Relaxed structures: Pm-3m Ti3InN(100) on Pm-3m VRh3(100)

4 cells of Ti3InN(100) on 5 of VRh3(100), with [001] along [012]; the film is strained by +0.9% and +0.9% in the plane and −0.9% along its normal. The learned potential PET-MAD placed the film on the substrate, for up to three pairs of terminations. DFT then relaxed up to 6 Å on each side of the interface, with the rest of the substrate held and the rest of the film rigid, and the same atoms of each slab alone.

The interface (12 In, 12 N, 60 Rh, 36 Ti and 20 V atoms), relaxed in r2SCAN+rVV10:
140
Lattice="3.7693 7.5386 0 -7.5386 3.7693 0 0 0 40.32" pbc="T T F"
Rh -3.769 1.886 7.299
Rh 0.001 1.886 7.299
Rh -5.652 3.769 7.298
Rh -1.882 3.769 7.298
Rh -3.769 5.655 7.299
Rh 0.001 5.655 7.299
Rh -5.652 7.538 7.298
Rh -1.882 7.538 7.298
Rh 1.887 7.538 7.298
Rh -3.769 9.425 7.299
V -7.535 3.771 8.986
V -3.766 3.771 8.986
V 0.004 3.771 8.986
V -3.766 7.54 8.986
V 0.004 7.54 8.986
Rh -1.888 1.884 9.074
Rh -5.657 5.654 9.074
Rh -1.888 5.654 9.074
Rh 1.881 5.654 9.074
Rh -1.888 9.423 9.074
Rh -3.77 1.884 10.956
Rh -0.001 1.884 10.956
Rh -5.656 3.769 10.956
Rh -1.887 3.769 10.956
Rh 1.882 3.769 10.956
Rh -3.77 5.654 10.956
Rh -0.001 5.654 10.956
Rh -1.887 7.539 10.956
Rh 1.882 7.539 10.956
Rh -3.77 9.423 10.956
V 0 0 12.796
Rh -1.885 1.885 12.796
V -3.769 3.769 12.796
V 0 3.769 12.796
Rh -5.654 5.654 12.796
Rh -1.885 5.654 12.796
Rh 1.885 5.654 12.796
V -3.769 7.539 12.796
V 0 7.539 12.796
Rh -1.885 9.423 12.796
Rh -3.769 1.885 14.681
Rh 0 1.885 14.681
Rh -5.654 3.769 14.681
Rh -1.885 3.769 14.681
Rh 1.885 3.769 14.681
Rh -3.769 5.654 14.681
Rh 0 5.654 14.681
Rh -1.885 7.539 14.681
Rh 1.885 7.539 14.681
Rh -3.769 9.423 14.681
V -7.538 3.769 16.51
V -3.777 3.765 16.512
V 0.004 3.761 16.512
V -3.772 7.546 16.512
V 0.008 7.542 16.512
Rh -1.891 1.891 16.563
Rh 1.878 5.648 16.563
Rh -5.648 5.66 16.563
Rh -1.885 5.654 16.552
Rh -1.879 9.417 16.563
Rh 0.004 1.868 18.436
Rh -5.67 3.766 18.436
Rh 1.901 7.543 18.436
Rh -3.773 9.44 18.436
Rh -3.769 1.885 18.507
Rh -1.898 3.798 18.458
Rh 1.885 3.769 18.507
Rh -0.029 5.641 18.458
Rh -3.741 5.667 18.458
Rh -1.872 7.51 18.458
V -0.034 3.713 20.137
V -3.826 3.803 20.137
V 0.057 7.504 20.137
V -3.736 7.595 20.137
V 0 0 20.415
Rh -1.847 1.912 20.353
Rh -5.626 5.616 20.353
Rh 1.857 5.692 20.353
Rh -1.923 9.396 20.353
Rh -1.884 5.654 20.52
Ti -2.411 3.522 22.347
Ti 0.249 5.129 22.346
Ti -4.016 6.18 22.346
Ti -1.359 7.788 22.345
Ti 0.58 2.129 22.368
Ti -5.41 3.19 22.368
Ti 1.642 8.119 22.368
Ti -4.349 9.181 22.369
N 0.001 0.001 22.493
N -1.884 5.655 22.586
N -3.77 1.885 22.816
N 1.885 3.77 22.817
Ti -7.536 3.77 24.599
Ti -1.882 5.654 24.63
In -0.945 2.824 24.71
In -4.712 4.714 24.71
In 0.947 6.593 24.71
In -2.823 8.483 24.71
Ti -3.768 1.884 24.761
Ti -5.653 7.537 24.761
N -7.537 3.768 26.729
N -1.884 5.653 26.731
N -3.769 1.884 26.802
Ti 0.87 1.911 26.781
Ti -5.625 2.899 26.78
Ti -2.753 3.743 26.792
N 1.885 3.769 26.802
Ti 0.026 4.783 26.791
Ti -3.793 6.523 26.791
Ti -1.014 7.563 26.792
Ti 1.859 8.407 26.781
Ti -4.637 9.394 26.781
Ti -1.883 5.652 28.841
Ti -5.653 7.536 28.841
Ti 0.001 9.421 28.841
Ti -3.768 11.306 28.841
In -0.943 2.827 28.854
In -4.712 4.711 28.854
In 0.942 6.596 28.854
In -2.828 8.481 28.854
N 1.878 3.767 30.861
N -1.892 5.652 30.861
N 3.763 7.536 30.861
N -0.007 9.421 30.861
Ti 0.939 1.881 30.974
Ti -2.83 3.766 30.974
Ti -0.005 4.712 30.977
Ti 2.824 5.65 30.974
Ti -3.774 6.596 30.977
Ti -0.945 7.535 30.974
Ti 1.88 8.481 30.977
Ti -1.89 10.365 30.977
Ti 1.881 3.766 32.892
Ti -1.889 5.651 32.892
Ti 3.765 7.536 32.892
Ti -0.004 9.42 32.892
In -0.948 2.826 33.062
In -4.717 4.71 33.062
In 0.937 6.595 33.062
In -2.832 8.48 33.062

The strained slab of Pm-3m Ti3InN(100) alone (12 In, 12 N and 36 Ti atoms), relaxed in r2SCAN+rVV10:
60
Lattice="3.7693 7.5386 0 -7.5386 3.7693 0 0 0 24" pbc="T T F"
N -1.883 5.651 6.754
N -5.652 7.536 6.754
N 0.002 9.421 6.755
N -3.767 11.305 6.754
Ti -2.825 3.767 7.015
Ti 0.002 4.709 7.017
Ti -6.594 5.652 7.015
Ti -3.767 6.594 7.017
Ti -0.94 7.536 7.015
Ti 1.887 8.478 7.016
Ti -4.71 9.42 7.015
Ti -1.883 10.363 7.016
Ti -1.882 5.651 8.949
Ti -5.652 7.536 8.949
Ti 0.002 9.421 8.949
Ti -3.767 11.305 8.949
In -0.94 2.825 8.954
In -4.709 4.709 8.954
In 0.944 6.594 8.954
In -2.825 8.479 8.954
Ti -2.825 3.767 11.011
Ti 0.002 4.709 11.01
Ti -6.594 5.651 11.011
N -1.883 5.652 10.989
Ti -3.767 6.594 11.01
N -5.652 7.536 10.989
Ti -0.94 7.536 11.011
Ti 1.887 8.478 11.01
Ti -4.71 9.421 11.011
N 0.002 9.421 10.988
Ti -1.883 10.363 11.01
N -3.767 11.306 10.989
Ti -1.882 5.651 13.048
Ti -5.652 7.535 13.048
Ti 0.002 9.42 13.048
Ti -3.767 11.304 13.048
In -0.942 2.825 13.061
In -4.711 4.71 13.061
In 0.943 6.595 13.061
In -2.827 8.479 13.061
N 1.879 3.766 15.068
N -1.89 5.65 15.068
N 3.764 7.535 15.068
N -0.006 9.42 15.068
Ti 0.941 1.88 15.181
Ti -2.829 3.765 15.181
Ti -0.004 4.71 15.185
Ti 2.825 5.649 15.181
Ti -3.773 6.595 15.185
Ti -0.944 7.534 15.181
Ti 1.881 8.48 15.185
Ti -1.889 10.364 15.185
Ti 1.882 3.765 17.1
Ti -1.888 5.65 17.1
Ti 3.767 7.535 17.1
Ti -0.003 9.419 17.1
In -0.947 2.824 17.27
In -4.716 4.709 17.27
In 0.938 6.594 17.27
In -2.831 8.478 17.27

The interface (12 In, 12 N, 60 Rh, 36 Ti and 20 V atoms), relaxed in r2SCAN+rVV10:
140
Lattice="3.7693 7.5386 0 -7.5386 3.7693 0 0 0 40.32" pbc="T T F"
Rh -1.892 1.884 7.231
Rh -5.661 5.654 7.231
Rh -1.892 5.654 7.231
Rh 1.877 5.654 7.231
Rh -1.892 9.423 7.231
V -7.531 3.767 7.437
V -3.762 3.767 7.437
V 0.008 3.767 7.437
V -3.762 7.536 7.437
V 0.008 7.536 7.437
Rh -0.001 1.882 9.123
Rh -5.656 3.768 9.124
Rh -1.887 3.768 9.124
Rh 1.883 3.768 9.124
Rh -3.771 5.651 9.123
Rh -0.001 5.651 9.123
Rh -1.887 7.537 9.124
Rh 1.883 7.537 9.124
Rh -3.771 9.42 9.123
Rh -0.001 9.42 9.123
Rh -1.886 1.884 11.024
Rh -5.656 5.653 11.024
Rh -1.886 5.653 11.024
Rh 1.883 5.653 11.024
Rh -1.886 9.422 11.024
V -7.538 3.769 11.098
V -3.768 3.769 11.098
V 0.001 3.769 11.098
V -3.768 7.538 11.098
V 0.001 7.538 11.098
Rh -3.769 1.885 12.903
Rh 0 1.885 12.903
Rh -5.654 3.769 12.903
Rh -1.885 3.769 12.903
Rh 1.885 3.769 12.903
Rh -3.769 5.654 12.903
Rh 0 5.654 12.903
Rh -1.885 7.539 12.903
Rh 1.885 7.539 12.903
Rh -3.769 9.423 12.903
V 0 0 14.788
Rh -1.885 1.885 14.788
V -3.769 3.769 14.788
V 0 3.769 14.788
Rh -5.654 5.654 14.788
Rh -1.885 5.654 14.788
Rh 1.885 5.654 14.788
V -3.769 7.539 14.788
V 0 7.539 14.788
Rh -1.885 9.423 14.788
Rh -3.766 1.882 16.64
Rh -0.003 1.887 16.64
Rh -5.654 3.77 16.626
Rh -1.887 3.766 16.64
Rh 0 5.654 16.626
Rh 1.887 7.542 16.64
Rh 1.879 3.763 16.665
Rh -3.763 5.649 16.665
Rh -1.879 7.545 16.665
Rh -3.776 9.429 16.665
Rh -1.885 1.885 18.54
Rh -5.659 5.589 18.535
Rh -1.82 5.649 18.534
Rh 1.82 5.66 18.534
Rh -1.879 9.489 18.534
V -7.499 3.769 18.564
V -3.807 3.77 18.564
V 0.002 3.808 18.564
V -3.769 7.539 18.589
V 0 7.501 18.564
Rh 0.01 1.926 20.379
Rh -1.925 3.779 20.379
Rh 1.863 3.751 20.357
Rh -3.75 5.632 20.357
Rh 1.927 7.53 20.379
Rh -1.861 7.558 20.357
Rh -3.787 9.446 20.358
Rh -0.008 9.383 20.379
Rh -5.653 3.77 20.525
Rh 0.001 5.654 20.525
Ti -0.224 0.592 22.379
Ti -3.542 3.181 22.379
Ti -0.589 3.545 22.379
Ti 2.091 5.098 22.365
Ti -5.095 5.861 22.365
Ti -2.087 6.213 22.365
Ti 0.592 7.767 22.379
Ti -2.441 9.22 22.365
N -5.653 3.771 22.664
N 0.001 5.656 22.664
N -3.768 7.539 22.823
N -1.883 1.886 22.889
In 0.944 2.825 24.724
Ti -5.651 3.771 24.695
In -2.821 4.713 24.724
Ti 0.003 5.656 24.694
In 2.826 6.598 24.724
In -0.94 8.486 24.724
Ti -1.883 1.886 24.806
Ti -3.767 7.54 24.768
Ti -0.024 0.875 26.818
N -1.882 1.886 26.841
Ti -3.74 2.896 26.818
Ti -0.872 3.744 26.818
N -5.652 3.77 26.776
Ti 1.916 4.781 26.811
Ti -4.778 5.684 26.811
N 0.002 5.655 26.776
Ti -1.911 6.529 26.811
N -3.767 7.54 26.819
Ti 0.876 7.567 26.819
Ti -2.756 9.396 26.811
Ti -1.882 1.885 28.868
In 0.943 2.829 28.881
Ti -5.651 3.769 28.868
In -2.826 4.714 28.881
Ti 0.003 5.654 28.868
In 2.828 6.598 28.881
Ti -3.767 7.539 28.868
In -0.941 8.483 28.881
N -1.89 1.885 30.888
N -5.659 3.769 30.888
N -0.005 5.654 30.888
N -3.775 7.539 30.888
Ti -0.004 0.945 31.005
Ti -3.773 2.829 31.005
Ti -0.944 3.768 31.001
Ti 1.881 4.714 31.005
Ti -4.713 5.653 31.001
Ti -1.888 6.599 31.005
Ti 0.941 7.537 31.001
Ti -2.828 9.422 31.001
Ti -1.887 1.884 32.919
Ti -5.656 3.769 32.919
Ti -0.003 5.653 32.919
Ti -3.772 7.538 32.919
In 0.938 2.828 33.09
In -2.831 4.713 33.09
In 2.823 6.597 33.09
In -0.946 8.482 33.09

The interface (12 In, 12 N, 60 Rh, 36 Ti and 20 V atoms), relaxed in r2SCAN+rVV10:
140
Lattice="3.7693 7.5386 0 -7.5386 3.7693 0 0 0 40.32" pbc="T T F"
Rh -1.892 1.884 7.313
Rh -5.661 5.654 7.313
Rh -1.892 5.654 7.313
Rh 1.877 5.654 7.313
Rh -1.892 9.423 7.313
V -7.531 3.767 7.519
V -3.762 3.767 7.519
V 0.008 3.767 7.519
V -3.762 7.536 7.519
V 0.008 7.536 7.519
Rh -0.001 1.882 9.205
Rh -5.656 3.768 9.206
Rh -1.887 3.768 9.206
Rh 1.883 3.768 9.206
Rh -3.771 5.651 9.205
Rh -0.001 5.651 9.205
Rh -1.887 7.537 9.206
Rh 1.883 7.537 9.206
Rh -3.771 9.42 9.205
Rh -0.001 9.42 9.205
Rh -1.886 1.884 11.106
Rh -5.656 5.653 11.106
Rh -1.886 5.653 11.106
Rh 1.883 5.653 11.106
Rh -1.886 9.422 11.106
V -7.538 3.769 11.18
V -3.768 3.769 11.18
V 0.001 3.769 11.18
V -3.768 7.538 11.18
V 0.001 7.538 11.18
Rh -3.769 1.885 12.985
Rh 0 1.885 12.985
Rh -5.654 3.769 12.985
Rh -1.885 3.769 12.985
Rh 1.885 3.769 12.985
Rh -3.769 5.654 12.985
Rh 0 5.654 12.985
Rh -1.885 7.539 12.985
Rh 1.885 7.539 12.985
Rh -3.769 9.423 12.985
V 0 0 14.87
Rh -1.885 1.885 14.87
V -3.769 3.769 14.87
V 0 3.769 14.87
Rh -5.654 5.654 14.87
Rh -1.885 5.654 14.87
Rh 1.885 5.654 14.87
V -3.769 7.539 14.87
V 0 7.539 14.87
Rh -1.885 9.423 14.87
Rh -3.763 1.887 16.733
Rh 0 1.885 16.701
Rh -5.662 3.759 16.743
Rh -1.877 3.779 16.742
Rh 0.004 5.649 16.723
Rh -3.777 5.652 16.733
Rh -5.649 7.535 16.726
Rh -1.885 7.538 16.685
Rh 1.879 7.542 16.726
Rh -3.774 9.428 16.723
V -0.001 0.044 18.649
Rh -1.808 1.905 18.626
V 0 3.725 18.648
Rh -5.733 5.635 18.626
Rh 1.885 5.654 18.611
Rh -1.871 5.752 18.621
Rh -1.899 9.324 18.621
V -3.769 3.769 18.685
V -0.006 7.527 18.669
V -3.765 7.55 18.669
Rh -3.715 1.873 20.356
Rh -5.649 3.733 20.4
Rh -1.889 3.806 20.402
Rh 0.004 5.634 20.42
Rh -3.825 5.665 20.355
Rh -5.616 7.539 20.377
Rh 1.846 7.538 20.375
Rh -3.773 9.442 20.421
Rh -1.885 7.538 20.705
Rh 0 1.884 20.792
Ti -2.059 2.442 22.456
Ti -5.486 5.096 22.455
Ti 0.187 6.949 22.471
Ti -3.963 8.128 22.472
In 0.648 3.914 22.631
In -2.501 5.52 22.58
In 3.114 7.393 22.632
In -1.276 9.557 22.578
N -1.904 2.809 24.617
Ti -3.774 3.766 24.628
N -5.642 4.728 24.616
N 0.016 6.619 24.626
Ti -1.887 7.539 24.63
N -3.792 8.455 24.627
Ti -0.002 1.885 24.668
Ti 1.881 5.651 24.677
Ti -4.706 6.589 24.681
Ti 0.936 8.483 24.681
Ti -0.958 4.718 24.751
Ti -2.821 10.358 24.751
Ti -1.907 2.808 26.738
In 0.934 3.77 26.744
Ti -5.638 4.729 26.738
In -2.826 5.649 26.743
Ti -0.011 6.627 26.743
In 2.829 7.535 26.744
Ti -3.765 8.448 26.743
In -0.949 9.426 26.743
Ti -0.005 1.884 28.815
N -1.888 2.827 28.792
Ti -3.775 3.768 28.815
N -5.657 4.711 28.792
Ti -0.944 4.711 28.812
Ti 1.879 5.653 28.815
Ti -4.713 6.596 28.812
N -0.003 6.596 28.792
Ti -1.89 7.538 28.815
N -3.772 8.481 28.792
Ti 0.941 8.48 28.812
Ti -2.828 10.365 28.812
Ti -1.886 2.827 30.872
In 0.941 3.771 30.861
Ti -5.655 4.712 30.872
In -2.828 5.655 30.861
Ti -0.001 6.596 30.872
In 2.826 7.54 30.861
Ti -3.771 8.481 30.872
In -0.944 9.425 30.861
Ti 0.001 1.882 32.823
Ti -3.768 3.767 32.823
Ti -0.946 4.707 32.825
Ti 1.886 5.652 32.823
Ti -4.715 6.592 32.825
Ti -1.883 7.536 32.823
Ti 0.939 8.477 32.825
Ti -2.83 10.361 32.825
N -1.884 2.822 33.074
N -5.654 4.707 33.074
N 0 6.591 33.074
N -3.769 8.476 33.074

The strained slab of Pm-3m Ti3InN(100) alone (12 In, 12 N and 36 Ti atoms), relaxed in r2SCAN+rVV10:
60
Lattice="3.7693 7.5386 0 -7.5386 3.7693 0 0 0 24" pbc="T T F"
In 0.938 3.762 6.74
In -2.831 5.647 6.743
In 2.823 7.531 6.736
In -0.947 9.416 6.739
Ti -1.888 2.818 6.868
Ti -5.66 4.704 6.868
Ti -0.002 6.59 6.868
Ti -3.774 8.476 6.868
Ti -0.004 1.877 8.903
N -1.889 2.819 8.874
Ti -3.774 3.762 8.903
N -5.659 4.704 8.874
Ti -0.946 4.704 8.903
Ti 1.881 5.647 8.903
Ti -4.716 6.589 8.903
N -0.004 6.589 8.874
Ti -1.889 7.532 8.903
N -3.774 8.474 8.874
Ti 0.938 8.474 8.904
Ti -2.831 10.358 8.904
Ti -1.889 2.82 10.938
Ti -5.658 4.705 10.938
Ti -0.004 6.589 10.938
Ti -3.774 8.474 10.938
In 0.938 3.762 10.95
In -2.831 5.647 10.95
In 2.823 7.531 10.95
In -0.946 9.416 10.95
Ti -0.006 1.878 13.014
N -1.888 2.821 12.991
Ti -3.775 3.762 13.014
N -5.658 4.705 12.991
Ti -0.945 4.705 13.011
Ti 1.879 5.647 13.014
Ti -4.714 6.59 13.011
N -0.004 6.59 12.991
Ti -1.891 7.532 13.014
N -3.773 8.475 12.991
Ti 0.94 8.474 13.011
Ti -2.829 10.359 13.011
Ti -1.887 2.821 15.071
In 0.94 3.765 15.06
Ti -5.656 4.706 15.071
In -2.829 5.649 15.06
Ti -0.002 6.59 15.071
In 2.825 7.534 15.06
Ti -3.771 8.475 15.071
In -0.945 9.419 15.06
Ti 0 1.876 17.022
Ti -3.769 3.761 17.022
Ti -0.946 4.701 17.024
Ti 1.885 5.646 17.022
Ti -4.716 6.586 17.024
Ti -1.884 7.53 17.022
Ti 0.938 8.471 17.024
Ti -2.831 10.355 17.024
N -1.885 2.816 17.273
N -5.654 4.7 17.273
N 0 6.585 17.273
N -3.77 8.47 17.273
